Relaxed structures from a DFT study of a Si dangling bond (backed by three Si, a centre of the Pb family) near the interface of SiO2 on Si(001) (model 2)

They can include metastable forms and reference structures, such as a clean host or a free molecule. Learned potentials proposed many of the starting structures, and made any amorphous part.

A reaction's end (H8O84Si167), relaxed in r2SCAN:
259
Lattice="12.1738 0 0 0 12.1738 0 0.0833 -0.0539 29.9199" pbc="T T T"
H 12.118 8.182 0.06
Si 9.069 6.958 0.215
H 3.906 11.158 0.351
Si 7.055 10.757 0.518
Si 4.095 5.252 0.668
O 7.845 7.939 0.657
H 4.469 10.839 0.714
Si 0.889 0.426 0.826
O 8.599 5.586 0.935
H 3.518 1.233 1.131
Si 10.056 3.02 1.094
O 3.825 6.797 1.07
Si 11.161 7.769 1.101
Si 4.909 1.752 1.219
Si 0.017 4.116 1.222
O 1.938 11.41 1.21
Si 10.884 11.658 1.265
Si 7.309 8.852 1.931
O 2.917 9.087 1.925
Si 6.157 0.054 2.217
Si 8.725 4.597 2.236
Si 1.12 2.35 2.299
Si 4.73 3.756 2.365
Si 3.51 7.645 2.432
Si 9.904 1.164 2.489
Si 12.043 6.078 2.475
Si 10.985 9.669 2.473
Si 2.468 10.559 2.503
Si 6.727 4.277 3.536
Si 5.572 8.008 3.501
Si 7.921 0.671 3.648
Si 9.02 9.194 3.621
Si 4.343 11.498 3.617
Si 2.95 3.005 3.68
Si 1.779 6.669 3.727
Si 10.261 5.462 3.829
Si 11.637 1.816 3.878
Si 0.605 10.219 3.872
Si 6.115 6.132 4.895
Si 3.669 1.164 4.98
Si 7.295 2.486 4.999
Si 9.625 7.354 5.05
Si 4.926 9.716 5.02
Si 8.481 10.997 5.024
Si 2.381 4.83 5.062
Si 0.031 12.116 5.148
Si 10.96 3.657 5.165
Si 1.204 8.421 5.193
Si 4.281 5.48 6.313
Si 1.886 0.565 6.427
Si 5.475 1.832 6.358
Si 9.1 3.036 6.434
Si 7.841 6.705 6.407
Si 11.482 7.881 6.449
Si 3.092 9.093 6.413
Si 6.692 10.36 6.41
Si 10.318 11.543 6.417
Si 0.605 4.266 6.496
Si 6.085 0.013 7.745
Si 4.872 3.661 7.724
Si 9.724 1.196 7.774
Si 1.24 2.397 7.782
Si 8.489 4.876 7.771
Si 12.13 6.084 7.83
Si 3.67 7.27 7.753
Si 7.268 8.531 7.774
Si 10.925 9.729 7.791
Si 2.473 10.92 7.782
Si 7.908 0.584 9.122
Si 11.573 1.775 9.128
Si 3.058 3.038 9.124
Si 6.678 4.249 9.133
Si 1.823 6.712 9.129
Si 5.455 7.916 9.14
Si 9.097 9.118 9.134
Si 0.611 10.331 9.122
Si 4.283 11.571 9.129
Si 10.306 5.457 9.165
Si 3.659 1.203 10.501
Si 7.278 2.389 10.476
Si 10.934 3.596 10.474
Si 2.433 4.873 10.466
Si 6.091 6.098 10.484
Si 9.717 7.315 10.499
Si 1.217 8.533 10.514
Si 4.862 9.756 10.499
Si 8.516 10.944 10.5
Si 12.186 12.131 10.519
Si 9.108 2.957 11.824
Si 0.592 4.247 11.796
Si 4.265 5.481 11.825
Si 1.851 0.563 11.882
Si 5.475 1.79 11.877
Si 7.902 6.727 11.861
Si 11.537 7.936 11.861
Si 3.036 9.184 11.874
Si 6.687 10.365 11.852
Si 10.354 11.5 11.879
Si 1.241 2.438 13.146
Si 8.494 4.822 13.101
Si 12.116 6.067 13.138
Si 3.68 7.333 13.149
Si 9.704 1.131 13.219
Si 4.895 3.656 13.184
Si 7.344 8.597 13.229
Si 10.973 9.718 13.331
Si 6.026 12.124 13.272
Si 2.423 10.942 13.357
Si 1.795 6.733 14.386
Si 11.592 1.79 14.457
Si 3.074 3.034 14.507
Si 6.734 4.263 14.536
Si 10.265 5.423 14.474
Si 5.51 7.954 14.52
Si 7.863 0.513 14.607
Si 9.13 9.159 14.712
Si 0.592 10.342 14.774
Si 4.261 11.497 14.759
Si 2.535 4.977 15.699
Si 10.966 3.595 15.784
Si 6.346 6.197 15.824
Si 7.393 2.44 15.859
Si 9.396 7.108 15.881
Si 12.142 0.139 16.025
Si 3.66 1.28 15.968
Si 1.153 8.344 15.979
Si 4.854 9.564 16.125
Si 8.482 10.978 16.163
O 7.861 6.649 16.445
Si 0.604 4.477 16.959
Si 4.216 6.024 17.038
Si 11.482 7.283 17.138
Si 5.559 1.982 17.204
Si 9.346 2.598 17.191
Si 10.093 0.269 17.256
Si 1.788 0.903 17.35
Si 3.205 8.215 17.297
Si 6.747 9.947 17.548
O 12.117 5.848 17.61
O 5.307 3.322 18.093
H 2.157 11.943 18.234
O 6.023 0.839 18.254
Si 1.451 2.99 18.517
O 11.336 8.085 18.537
O 9.137 3.37 18.65
Si 4.259 4.393 18.71
O 2.993 8.518 18.903
O 2.88 3.598 19.046
Si 6.02 11.597 19.02
O 9.891 10.157 19.195
O 8.834 7.833 19.43
Si 7.28 8.379 19.354
Si 10.476 11.651 19.413
O 6.253 7.109 19.496
Si 10.239 8.636 19.564
O 4.525 11.357 19.611
O 0.463 2.91 19.801
O 12.05 11.675 19.857
O 4.869 4.928 20.11
Si 8.899 3.207 20.249
O 7.055 11.693 20.27
O 7.881 1.982 20.502
Si 2.936 8.322 20.511
H 7.058 9.192 20.572
O 9.638 0.072 20.669
Si 5.38 6.357 20.659
O 2.325 0.029 20.789
Si 8.107 0.472 21.034
O 10.304 2.875 20.973
O 8.247 4.505 20.973
O 4.075 7.265 21.004
O 1.441 7.896 20.956
O 10.97 8.648 20.995
Si 3.649 11.268 20.963
Si 11.888 2.733 21.213
O 3.235 9.735 21.218
Si 0.751 12.091 21.17
Si 12.196 7.892 21.737
O 0.159 1.288 21.783
O 11.715 6.354 21.817
O 6.318 6 21.94
O 4.553 11.724 22.213
O 0.128 3.83 22.307
Si 7.356 4.798 22.31
O 0.671 10.944 22.279
H 7.918 0.359 22.482
O 6.609 3.424 22.764
Si 12.026 5.269 22.961
O 0.118 8.613 23.197
O 8.281 5.238 23.573
Si 12.231 10.197 23.555
O 4.985 1.57 23.737
O 1.181 5.769 23.71
Si 4.604 0.008 23.755
O 10.726 10.756 23.77
O 10.846 5.289 24.048
Si 6.131 2.632 24.096
O 3.147 11.933 24.415
Si 9.441 4.789 24.619
O 5.712 11.378 24.6
O 9.55 3.173 24.727
O 8.225 10.649 24.709
O 7.344 1.831 24.828
O 5.682 6.316 24.943
O 6.363 8.869 24.931
O 0.963 10.506 24.866
O 3.278 5.237 25.004
Si 9.74 11.098 25.006
O 5.5 3.716 25.103
O 9.683 0.536 25.238
Si 1.69 5.397 25.182
Si 6.758 10.39 25.309
Si 8.845 1.91 25.444
Si 4.781 5.09 25.498
Si 2.393 10.978 25.473
O 1.036 3.961 25.602
O 3.311 9.689 25.81
Si 6.084 7.588 25.856
O 9.205 5.455 26.079
O 1.3 6.609 26.189
O 10.305 10.169 26.205
O 2.941 2.434 26.635
O 7.397 7.257 26.739
O 0.486 1.547 26.815
Si 1.405 2.907 26.784
O 4.85 7.873 26.858
O 6.745 10.56 26.938
O 2.171 11.726 26.887
O 8.773 2.235 27.024
O 4.751 5.16 27.115
H 3.662 2.707 27.214
Si 3.748 8.985 27.21
Si 8.292 6.029 27.286
O 12.033 8.504 27.476
Si 1.111 7.437 27.572
Si 11.136 9.872 27.55
Si 0.924 0.218 27.668
O 7.319 4.823 27.784
O 12.009 11.211 27.828
O 2.447 8.31 27.893
O 5.444 2.928 28.099
O 1.112 3.705 28.144
O 5.535 0.296 28.238
Si 5.782 4.521 28.167
O 4.475 10.05 28.194
Si 5.882 10.869 28.304
O 9.294 0.156 28.489
Si 8.882 1.722 28.537
O 9.172 6.595 28.528
O 0.942 6.298 28.73
O 10.019 9.787 28.748
Si 5.872 1.668 29.041
O 1.284 0.716 29.173
O 7.465 1.818 29.306
Si 1.308 4.799 29.296
O 9.882 2.652 29.402
O 5.485 5.15 29.618
Si 9.404 11.091 29.572
O 2.882 4.711 29.738

A reaction's end (H8O84Si167), relaxed in r2SCAN:
259
Lattice="12.1738 0 0 0 12.1738 0 0.0833 -0.0539 29.9199" pbc="T T T"
H 12.152 8.196 0.065
Si 9.089 6.96 0.196
Si 7.038 10.738 0.557
Si 4.132 5.252 0.667
O 7.863 7.903 0.705
Si 0.899 0.38 0.847
O 8.665 5.547 0.869
Si 10.078 2.994 1.085
O 3.928 6.809 1.063
Si 11.186 7.752 1.087
O 2.044 11.415 1.132
H 3.574 1.195 1.179
Si 4.95 1.752 1.239
Si 0.043 4.076 1.191
Si 10.897 11.614 1.297
O 3.003 9.098 1.88
Si 7.328 8.835 1.962
Si 6.173 0.046 2.234
Si 8.753 4.592 2.204
Si 1.142 2.325 2.298
Si 4.747 3.757 2.373
Si 12.077 6.051 2.442
Si 3.565 7.651 2.414
Si 2.525 10.562 2.447
Si 9.926 1.147 2.492
Si 11.004 9.628 2.49
Si 6.755 4.28 3.522
Si 5.599 8.005 3.524
Si 9.041 9.178 3.641
Si 4.363 11.494 3.617
Si 7.946 0.656 3.655
Si 2.968 2.998 3.68
Si 1.813 6.668 3.691
Si 10.289 5.456 3.802
Si 0.654 10.218 3.832
Si 11.657 1.812 3.879
Si 6.143 6.122 4.9
Si 3.688 1.16 4.979
Si 7.32 2.485 4.989
Si 2.403 4.834 5.048
Si 9.653 7.336 5.048
Si 4.947 9.717 5.027
Si 8.509 10.99 5.033
Si 0.062 12.104 5.132
Si 10.979 3.657 5.155
Si 1.239 8.42 5.165
Si 4.302 5.475 6.309
Si 1.906 0.56 6.422
Si 5.499 1.831 6.351
Si 9.122 3.034 6.428
Si 7.869 6.696 6.409
Si 11.516 7.882 6.433
Si 3.114 9.088 6.41
Si 6.716 10.359 6.413
Si 10.352 11.536 6.413
Si 0.627 4.27 6.484
Si 6.108 0.014 7.743
Si 4.891 3.657 7.721
Si 9.751 1.193 7.765
Si 1.26 2.398 7.773
Si 8.511 4.869 7.773
Si 12.154 6.085 7.821
Si 3.692 7.266 7.75
Si 7.292 8.526 7.771
Si 10.952 9.722 7.785
Si 2.493 10.916 7.779
Si 7.933 0.583 9.117
Si 11.595 1.777 9.123
Si 3.076 3.036 9.12
Si 6.697 4.246 9.132
Si 1.844 6.711 9.126
Si 5.477 7.913 9.137
Si 9.121 9.116 9.129
Si 0.633 10.329 9.121
Si 4.303 11.57 9.124
Si 10.33 5.459 9.16
Si 3.677 1.201 10.497
Si 7.299 2.387 10.473
Si 10.954 3.597 10.47
Si 2.452 4.871 10.463
Si 6.109 6.097 10.483
Si 9.736 7.314 10.496
Si 1.236 8.532 10.512
Si 4.882 9.754 10.495
Si 8.538 10.943 10.495
Si 0.03 12.131 10.515
Si 9.127 2.959 11.821
Si 0.611 4.248 11.795
Si 4.282 5.481 11.824
Si 6.708 10.365 11.849
Si 1.868 0.563 11.88
Si 5.494 1.789 11.873
Si 7.92 6.728 11.859
Si 11.554 7.937 11.86
Si 3.055 9.184 11.871
Si 10.372 11.501 11.876
Si 1.257 2.438 13.145
Si 8.509 4.823 13.101
Si 12.132 6.068 13.136
Si 3.696 7.335 13.148
Si 9.72 1.133 13.217
Si 4.912 3.655 13.181
Si 7.36 8.598 13.229
Si 10.987 9.719 13.33
Si 6.044 12.124 13.27
Si 2.439 10.941 13.355
Si 1.808 6.738 14.386
Si 11.607 1.792 14.457
Si 3.091 3.035 14.504
Si 6.748 4.265 14.536
Si 10.28 5.427 14.472
Si 5.526 7.957 14.52
Si 7.879 0.516 14.607
Si 9.144 9.164 14.716
Si 0.606 10.343 14.773
Si 4.277 11.497 14.755
Si 2.551 4.979 15.693
Si 10.977 3.598 15.781
Si 6.359 6.199 15.824
Si 7.406 2.443 15.861
Si 9.409 7.11 15.882
Si 12.156 0.141 16.024
Si 3.675 1.279 15.966
Si 1.161 8.346 15.982
Si 4.865 9.566 16.125
Si 8.495 10.984 16.169
O 7.875 6.65 16.445
Si 0.619 4.478 16.949
Si 4.227 6.028 17.038
Si 11.492 7.281 17.145
Si 5.571 1.984 17.205
Si 9.358 2.607 17.195
Si 10.108 0.28 17.259
Si 1.804 0.901 17.347
Si 3.214 8.219 17.297
O 12.134 5.846 17.607
Si 6.752 9.955 17.555
O 5.313 3.326 18.09
H 2.169 11.946 18.24
O 6.032 0.845 18.261
Si 1.461 2.988 18.506
O 11.337 8.065 18.554
O 9.143 3.381 18.654
Si 4.264 4.395 18.706
O 2.998 8.525 18.903
O 2.885 3.599 19.045
Si 6.024 11.605 19.03
O 9.909 10.165 19.168
O 8.834 7.85 19.447
Si 7.278 8.389 19.365
Si 10.491 11.656 19.415
O 6.253 7.116 19.504
Si 10.243 8.647 19.566
O 4.53 11.378 19.631
O 0.458 2.901 19.778
O 12.06 11.675 19.878
O 4.87 4.93 20.107
Si 8.904 3.215 20.252
O 7.061 11.697 20.278
O 7.896 1.981 20.502
Si 2.937 8.329 20.511
H 7.047 9.201 20.582
O 9.647 0.064 20.674
Si 5.375 6.36 20.661
O 2.325 0.03 20.819
Si 8.118 0.473 21.038
O 10.311 2.895 20.979
O 8.238 4.504 20.982
O 4.067 7.264 21.003
O 1.438 7.92 20.959
O 10.972 8.69 20.999
Si 3.652 11.273 20.98
Si 11.898 2.752 21.2
O 3.242 9.738 21.223
Si 0.749 12.104 21.194
Si 12.191 7.921 21.737
O 0.164 1.313 21.788
O 11.702 6.384 21.795
O 6.306 5.999 21.945
O 4.55 11.714 22.242
O 0.159 3.864 22.27
Si 7.329 4.784 22.311
O 0.648 10.982 22.327
H 7.932 0.364 22.487
O 6.57 3.408 22.736
Si 12.011 5.291 22.931
O 0.11 8.632 23.203
O 8.227 5.204 23.598
Si 12.201 10.208 23.584
O 1.145 5.816 23.706
Si 4.584 0.014 23.777
O 4.946 1.579 23.759
O 10.687 10.742 23.806
O 10.8 5.276 23.98
Si 6.097 2.649 24.09
O 3.125 11.931 24.439
Si 9.421 4.792 24.621
O 5.681 11.413 24.657
O 7.316 1.859 24.825
O 9.539 3.181 24.789
O 8.166 10.625 24.761
O 6.25 8.883 24.947
O 0.931 10.513 24.904
O 5.528 6.355 24.972
Si 9.684 11.082 25.032
O 5.473 3.752 25.073
O 3.179 5.17 25.089
O 9.628 0.524 25.248
Si 1.603 5.438 25.195
Si 6.692 10.381 25.357
Si 8.806 1.91 25.466
Si 4.703 5.075 25.536
Si 2.347 11.016 25.515
O 0.812 4.069 25.618
Si 5.991 7.603 25.885
O 3.26 9.762 25.957
O 9.221 5.52 26.058
O 2.746 2.484 26.196
O 1.276 6.686 26.175
O 10.238 10.144 26.229
H 3.072 1.617 26.452
Si 1.263 2.924 26.676
O 7.348 7.272 26.698
O 0.313 1.591 26.861
O 4.809 7.919 26.947
O 2.106 11.898 26.862
O 6.653 10.512 26.991
O 8.715 2.194 27.053
O 4.758 5.135 27.148
Si 8.289 6.083 27.258
Si 3.699 9.012 27.334
O 11.979 8.48 27.493
Si 1.07 7.436 27.594
Si 11.083 9.842 27.561
Si 0.799 0.253 27.676
O 7.353 4.865 27.77
O 11.986 11.168 27.794
O 2.389 8.313 27.975
O 5.633 2.9 28.072
O 1.255 3.679 28.092
Si 5.832 4.498 28.159
O 5.522 0.284 28.279
O 4.406 10.059 28.362
Si 5.835 10.856 28.379
O 9.351 0.121 28.494
O 9.16 6.674 28.496
Si 8.897 1.677 28.558
H 3.39 2.356 28.601
O 0.895 6.249 28.7
O 9.996 9.758 28.781
H 3.139 1.758 28.957
Si 5.92 1.656 29.064
O 1.147 0.716 29.186
Si 1.334 4.768 29.264
O 7.514 1.697 29.387
O 9.901 2.631 29.392
O 5.521 5.096 29.623
Si 9.4 11.074 29.6
O 2.886 4.769 29.766

A reaction's end (H8O84Si167), relaxed in r2SCAN:
259
Lattice="12.1738 0 0 0 12.1738 0 0.0833 -0.0539 29.9199" pbc="T T T"
H 12.154 8.186 0.066
Si 9.091 6.949 0.197
Si 7.04 10.727 0.558
Si 4.136 5.24 0.668
O 7.865 7.892 0.707
Si 0.901 0.37 0.849
O 8.668 5.536 0.87
Si 10.081 2.983 1.086
O 3.929 6.797 1.063
Si 11.189 7.741 1.089
O 2.046 11.405 1.133
H 3.576 1.186 1.178
Si 4.953 1.742 1.239
Si 0.046 4.065 1.192
Si 10.899 11.603 1.299
O 3.006 9.087 1.881
Si 7.33 8.825 1.964
Si 6.175 0.036 2.236
Si 8.756 4.581 2.205
Si 1.145 2.314 2.299
Si 4.75 3.746 2.374
Si 12.08 6.04 2.442
Si 3.568 7.64 2.415
Si 2.527 10.551 2.448
Si 9.928 1.136 2.494
Si 11.006 9.617 2.491
Si 6.758 4.269 3.523
Si 5.601 7.994 3.525
Si 9.043 9.168 3.643
Si 4.365 11.483 3.618
Si 7.948 0.646 3.656
Si 2.97 2.988 3.682
Si 1.816 6.658 3.693
Si 10.292 5.445 3.803
Si 0.656 10.207 3.833
Si 11.659 1.801 3.88
Si 6.146 6.112 4.901
Si 3.691 1.149 4.98
Si 7.323 2.474 4.99
Si 2.406 4.824 5.05
Si 9.656 7.325 5.049
Si 4.95 9.706 5.028
Si 8.512 10.979 5.034
Si 0.064 12.093 5.133
Si 10.982 3.647 5.156
Si 1.242 8.41 5.167
Si 4.305 5.464 6.311
Si 1.909 0.55 6.424
Si 5.502 1.821 6.352
Si 9.125 3.024 6.429
Si 7.872 6.685 6.411
Si 11.519 7.871 6.434
Si 3.116 9.077 6.411
Si 6.718 10.349 6.415
Si 10.355 11.526 6.414
Si 0.629 4.259 6.485
Si 6.111 0.003 7.745
Si 4.894 3.646 7.722
Si 9.753 1.183 7.767
Si 1.262 2.387 7.774
Si 8.513 4.858 7.774
Si 12.157 6.075 7.823
Si 3.695 7.255 7.752
Si 7.295 8.515 7.773
Si 10.955 9.711 7.787
Si 2.496 10.905 7.781
Si 7.936 0.573 9.118
Si 11.598 1.767 9.124
Si 3.079 3.025 9.121
Si 6.699 4.236 9.133
Si 1.847 6.7 9.128
Si 5.479 7.902 9.138
Si 9.123 9.106 9.13
Si 0.635 10.318 9.122
Si 4.306 11.559 9.126
Si 10.333 5.448 9.162
Si 3.679 1.19 10.499
Si 7.302 2.377 10.475
Si 10.957 3.587 10.472
Si 2.454 4.86 10.465
Si 6.112 6.086 10.485
Si 9.739 7.304 10.498
Si 1.239 8.521 10.514
Si 4.885 9.744 10.497
Si 8.54 10.932 10.496
Si 0.033 12.121 10.517
Si 9.13 2.949 11.823
Si 0.614 4.237 11.797
Si 4.285 5.47 11.825
Si 1.871 0.552 11.882
Si 5.497 1.778 11.874
Si 7.923 6.718 11.861
Si 11.557 7.926 11.861
Si 3.057 9.174 11.873
Si 6.71 10.355 11.85
Si 10.375 11.491 11.878
Si 1.26 2.427 13.147
Si 8.512 4.813 13.102
Si 12.134 6.058 13.138
Si 9.723 1.122 13.219
Si 4.915 3.644 13.183
Si 3.699 7.324 13.15
Si 7.363 8.587 13.23
Si 10.99 9.708 13.332
Si 6.047 12.113 13.271
Si 2.441 10.931 13.357
Si 1.81 6.727 14.387
Si 11.609 1.782 14.458
Si 3.094 3.024 14.506
Si 6.751 4.255 14.537
Si 10.282 5.417 14.474
Si 5.528 7.946 14.521
Si 7.881 0.506 14.608
Si 9.147 9.153 14.717
Si 0.608 10.333 14.775
Si 4.279 11.487 14.757
Si 2.554 4.968 15.695
Si 10.98 3.588 15.783
Si 6.362 6.189 15.826
Si 7.409 2.432 15.863
Si 9.412 7.099 15.884
Si 12.158 0.131 16.026
Si 3.678 1.268 15.967
Si 1.164 8.335 15.984
Si 4.868 9.556 16.126
Si 8.497 10.974 16.171
O 7.877 6.639 16.447
Si 0.622 4.468 16.951
Si 4.229 6.018 17.039
Si 11.494 7.271 17.147
Si 5.573 1.974 17.206
Si 9.361 2.597 17.196
Si 10.11 0.269 17.261
Si 1.806 0.891 17.348
Si 3.216 8.209 17.299
O 12.137 5.836 17.609
Si 6.754 9.944 17.557
O 5.315 3.315 18.092
H 2.172 11.935 18.242
O 6.035 0.835 18.262
Si 1.463 2.978 18.507
O 11.34 8.055 18.556
O 9.146 3.37 18.655
Si 4.266 4.384 18.708
O 3.001 8.515 18.905
O 2.888 3.588 19.047
Si 6.027 11.595 19.032
O 9.911 10.154 19.17
O 8.836 7.839 19.449
Si 7.28 8.379 19.367
Si 10.493 11.646 19.416
O 6.256 7.106 19.506
Si 10.245 8.637 19.568
O 4.533 11.368 19.634
O 0.461 2.89 19.78
O 12.062 11.665 19.879
O 4.873 4.919 20.109
Si 8.906 3.204 20.254
O 7.064 11.686 20.28
O 7.899 1.97 20.503
Si 2.939 8.319 20.513
H 7.049 9.191 20.584
O 9.65 0.053 20.676
Si 5.378 6.349 20.662
O 2.328 0.019 20.82
Si 8.121 0.462 21.04
O 10.313 2.884 20.98
O 8.241 4.493 20.984
O 4.069 7.253 21.004
O 1.44 7.91 20.96
O 10.974 8.679 21
Si 3.655 11.262 20.982
Si 11.9 2.741 21.201
O 3.246 9.727 21.225
Si 0.751 12.093 21.195
Si 12.194 7.91 21.739
O 0.166 1.302 21.79
O 11.706 6.374 21.796
O 6.309 5.988 21.947
O 4.551 11.705 22.244
O 0.161 3.853 22.272
Si 7.332 4.773 22.312
O 0.649 10.971 22.328
H 7.934 0.354 22.489
O 6.572 3.397 22.738
Si 12.014 5.281 22.933
O 0.112 8.621 23.205
O 8.23 5.194 23.599
Si 12.203 10.198 23.585
O 1.148 5.804 23.708
Si 4.586 0.005 23.78
O 4.948 1.57 23.762
O 10.689 10.731 23.808
O 10.803 5.267 23.982
Si 6.1 2.639 24.093
O 3.127 11.922 24.442
Si 9.424 4.782 24.623
O 5.683 11.402 24.66
O 7.319 1.848 24.826
O 9.543 3.17 24.791
O 8.168 10.616 24.762
O 6.252 8.873 24.949
O 0.933 10.502 24.906
O 5.527 6.346 24.973
Si 9.686 11.071 25.034
O 5.477 3.742 25.076
O 3.18 5.156 25.093
O 9.632 0.513 25.249
Si 1.604 5.427 25.197
Si 6.694 10.371 25.359
Si 8.809 1.899 25.467
Si 4.705 5.065 25.538
Si 2.348 11.007 25.517
O 0.811 4.059 25.619
Si 5.992 7.593 25.885
O 3.263 9.753 25.959
O 9.224 5.51 26.059
O 2.745 2.472 26.192
O 1.278 6.675 26.176
O 10.24 10.133 26.23
H 3.068 1.603 26.442
Si 1.264 2.912 26.675
O 7.349 7.26 26.699
O 0.313 1.58 26.863
O 4.811 7.909 26.948
O 2.107 11.889 26.864
O 6.655 10.501 26.993
O 8.719 2.183 27.054
O 4.761 5.126 27.15
Si 8.291 6.072 27.259
Si 3.701 9.002 27.336
O 11.981 8.469 27.495
Si 1.072 7.425 27.595
Si 11.085 9.83 27.563
Si 0.8 0.243 27.677
O 7.356 4.853 27.772
O 11.988 11.156 27.796
O 2.391 8.303 27.976
O 5.635 2.89 28.073
O 1.26 3.668 28.092
Si 5.835 4.488 28.161
O 5.526 0.274 28.28
O 4.408 10.049 28.363
Si 5.837 10.845 28.381
O 9.353 0.111 28.495
O 9.162 6.664 28.497
Si 8.9 1.667 28.559
H 3.388 2.331 28.585
O 0.9 6.237 28.701
O 9.997 9.747 28.782
H 3.151 1.731 28.946
Si 5.922 1.647 29.065
O 1.147 0.705 29.187
Si 1.338 4.756 29.264
O 7.516 1.688 29.387
O 9.905 2.621 29.393
O 5.524 5.086 29.624
Si 9.402 11.063 29.602
O 2.891 4.755 29.766
